Relaxed surfaces of GaAlO3 (R3c)

Miller indices refer to the conventional cell with roughly a = 4.9 Å, c = 13.2 Å. A slab's termination, or an adsorbate's site, needn't be the most stable one. Unless it was free, the lattice is the bulk crystal's, which may come from another functional.

A (11-20) slab with F added as an adsorbate (6 Al, 1 F, 6 Ga and 18 O atoms, net moment 1 μB), relaxed in r2SCAN with the first 17 atoms held:
31
Lattice="5.2189 0 0 0.6686 7.109 0 0 0 20.7194" pbc="T T F"
O 1.118 0.915 5.709
O 3.519 5.384 5.936
O 4.754 3.233 6.051
Ga 2.976 7.019 6.576
Al 5.034 1.548 6.684
Ga 2.993 3.588 6.68
Al 5.106 4.957 6.784
O 5.243 6.75 7.24
O 3.152 1.756 7.337
O 1.495 4.363 7.508
O 4.119 4.374 8.291
O 0.557 1.807 8.359
O 2.582 6.743 8.468
Al 2.326 1.452 9.014
Ga 5.868 7.049 9.002
Ga 5.534 3.494 9.218
Al 2.66 5.007 9.206
O 2.228 3.195 9.732
O 3.822 0.896 9.864
O 0.839 5.374 9.883
O 1.158 0.829 10.778
O 4.967 3.182 10.981
O 3.352 5.171 10.969
Al 4.699 1.364 11.39
Al 5.134 5.213 11.458
Ga 2.576 3.507 11.592
Ga 2.416 0.2 12.051
O 4.925 6.835 12.13
O 3.196 1.973 12.326
O 1.055 4.207 12.437
F 2.245 6.542 13.385

A (11-20) slab with F added as an adsorbate (6 Al, 1 F, 6 Ga and 18 O atoms, net moment 1 μB), relaxed in r2SCAN with the first 17 atoms held:
31
Lattice="5.2189 0 0 0.6686 7.109 0 0 0 20.7194" pbc="T T F"
O 1.118 0.915 5.709
O 3.519 5.384 5.936
O 4.754 3.233 6.051
Ga 2.976 7.019 6.576
Al 5.034 1.548 6.684
Ga 2.993 3.588 6.68
Al 5.106 4.957 6.784
O 5.243 6.75 7.24
O 3.152 1.756 7.337
O 1.495 4.363 7.508
O 4.119 4.374 8.291
O 0.557 1.807 8.359
O 2.582 6.743 8.468
Al 2.326 1.452 9.014
Ga 5.868 7.049 9.002
Ga 5.534 3.494 9.218
Al 2.66 5.007 9.206
O 2.322 3.16 9.768
O 0.913 5.338 9.832
O 3.787 0.765 9.867
O 1.263 0.801 10.789
O 3.382 5.399 10.833
O 5.017 3.397 11.102
Ga 2.923 0.071 11.435
Ga 3.147 3.213 11.513
Al 0.541 5.001 11.568
Al 5.271 1.11 12.125
O 3.539 1.641 12.331
O 2.07 4.454 12.35
O 5.275 6.516 12.26
F 0.953 1.715 13.377

A (11-20) slab with F added as an adsorbate (6 Al, 1 F, 6 Ga and 18 O atoms, net moment 1 μB), relaxed in r2SCAN with the first 17 atoms held:
31
Lattice="5.2189 0 0 0.6686 7.109 0 0 0 20.7194" pbc="T T F"
O 1.118 0.915 5.709
O 3.519 5.384 5.936
O 4.754 3.233 6.051
Ga 2.976 7.019 6.576
Al 5.034 1.548 6.684
Ga 2.993 3.588 6.68
Al 5.106 4.957 6.784
O 5.243 6.75 7.24
O 3.152 1.756 7.337
O 1.495 4.363 7.508
O 4.119 4.374 8.291
O 0.557 1.807 8.359
O 2.582 6.743 8.468
Al 2.326 1.452 9.014
Ga 5.868 7.049 9.002
Ga 5.534 3.494 9.218
Al 2.66 5.007 9.206
O 2.252 3.178 9.773
O 0.876 5.372 9.843
O 3.814 0.845 9.954
O 1.185 0.843 10.686
O 3.454 5.378 10.843
O 5.15 3.26 11.052
Ga 2.703 0.057 11.495
Al 5.281 5.132 11.456
Al 4.851 1.402 11.678
Ga 1.94 2.941 11.718
O 5.099 6.728 12.199
O 3.18 1.773 12.291
O 1.697 4.678 12.362
F 0.687 1.968 12.986

A (11-20) slab (6 Al, 6 Ga and 18 O atoms), relaxed in r2SCAN with the first 17 atoms held:
30
Lattice="5.2189 0 0 0.6686 7.109 0 0 0 20.7194" pbc="T T F"
O 1.118 0.915 5.709
O 3.519 5.384 5.936
O 4.754 3.233 6.051
Ga 2.976 7.019 6.576
Al 5.034 1.548 6.684
Ga 2.993 3.588 6.68
Al 5.106 4.957 6.784
O 5.243 6.75 7.24
O 3.152 1.756 7.337
O 1.495 4.363 7.508
O 4.119 4.374 8.291
O 0.557 1.807 8.359
O 2.582 6.743 8.468
Al 2.326 1.452 9.014
Ga 5.868 7.049 9.002
Ga 5.534 3.494 9.218
Al 2.66 5.007 9.206
O 2.248 3.189 9.752
O 3.784 0.82 9.928
O 0.891 5.362 9.862
O 1.158 0.808 10.713
O 3.484 5.307 10.886
O 4.914 3.194 10.978
Al 4.768 1.404 11.435
Ga 2.655 0.034 11.54
Al 5.362 5.102 11.534
Ga 2.629 3.465 11.647
O 5.083 6.789 12.168
O 3.182 1.833 12.285
O 1.445 4.474 12.515

A (11-20) slab (6 Al, 6 Ga and 18 O atoms), relaxed in HSE06+D4 with the first 17 atoms held:
30
Lattice="5.2189 0 0 0.6686 7.109 0 0 0 20.7194" pbc="T T F"
O 1.118 0.915 5.709
O 3.519 5.384 5.936
O 4.754 3.233 6.051
Ga 2.976 7.019 6.576
Al 5.034 1.548 6.684
Ga 2.993 3.588 6.68
Al 5.106 4.957 6.784
O 5.243 6.75 7.24
O 3.152 1.756 7.337
O 1.495 4.363 7.508
O 4.119 4.374 8.291
O 0.557 1.807 8.359
O 2.582 6.743 8.468
Al 2.326 1.452 9.014
Ga 5.868 7.049 9.002
Ga 5.534 3.494 9.218
Al 2.66 5.007 9.206
O 2.247 3.189 9.743
O 3.784 0.82 9.914
O 0.894 5.362 9.85
O 1.161 0.809 10.694
O 3.487 5.31 10.87
O 4.909 3.194 10.965
Al 4.771 1.405 11.41
Ga 2.668 0.034 11.5
Al 5.37 5.105 11.514
Ga 2.635 3.458 11.621
O 5.091 6.79 12.136
O 3.186 1.827 12.252
O 1.448 4.464 12.483

A (11-20) slab with F added as an adsorbate (6 Al, 1 F, 6 Ga and 18 O atoms, net moment 1 μB), relaxed in HSE06+D4 with the first 17 atoms held:
31
Lattice="5.2189 0 0 0.6686 7.109 0 0 0 20.7194" pbc="T T F"
O 1.118 0.915 5.709
O 3.519 5.384 5.936
O 4.754 3.233 6.051
Ga 2.976 7.019 6.576
Al 5.034 1.548 6.684
Ga 2.993 3.588 6.68
Al 5.106 4.957 6.784
O 5.243 6.75 7.24
O 3.152 1.756 7.337
O 1.495 4.363 7.508
O 4.119 4.374 8.291
O 0.557 1.807 8.359
O 2.582 6.743 8.468
Al 2.326 1.452 9.014
Ga 5.868 7.049 9.002
Ga 5.534 3.494 9.218
Al 2.66 5.007 9.206
O 2.229 3.195 9.719
O 3.822 0.898 9.851
O 0.843 5.374 9.873
O 1.159 0.832 10.758
O 4.982 3.186 10.975
O 3.352 5.159 10.954
Al 4.702 1.373 11.361
Al 5.129 5.21 11.429
Ga 2.581 3.502 11.562
Ga 2.423 0.21 12.022
O 4.925 6.835 12.091
O 3.202 1.974 12.296
O 1.054 4.204 12.413
F 2.257 6.551 13.356

A (11-20) slab with F added as an adsorbate (6 Al, 1 F, 6 Ga and 18 O atoms, net moment 1 μB), relaxed in HSE06+D4 with the first 17 atoms held:
31
Lattice="5.2189 0 0 0.6686 7.109 0 0 0 20.7194" pbc="T T F"
O 1.118 0.915 5.709
O 3.519 5.384 5.936
O 4.754 3.233 6.051
Ga 2.976 7.019 6.576
Al 5.034 1.548 6.684
Ga 2.993 3.588 6.68
Al 5.106 4.957 6.784
O 5.243 6.75 7.24
O 3.152 1.756 7.337
O 1.495 4.363 7.508
O 4.119 4.374 8.291
O 0.557 1.807 8.359
O 2.582 6.743 8.468
Al 2.326 1.452 9.014
Ga 5.868 7.049 9.002
Ga 5.534 3.494 9.218
Al 2.66 5.007 9.206
O 2.246 3.178 9.767
O 0.879 5.371 9.844
O 3.814 0.847 9.939
O 1.185 0.853 10.667
O 3.444 5.371 10.834
O 5.138 3.254 11.032
Al 5.225 5.131 11.42
Ga 2.702 0.047 11.451
Al 4.834 1.392 11.648
Ga 1.916 2.916 11.679
O 5.096 6.729 12.162
O 3.166 1.765 12.257
O 1.615 4.635 12.399
F 0.666 1.961 12.959
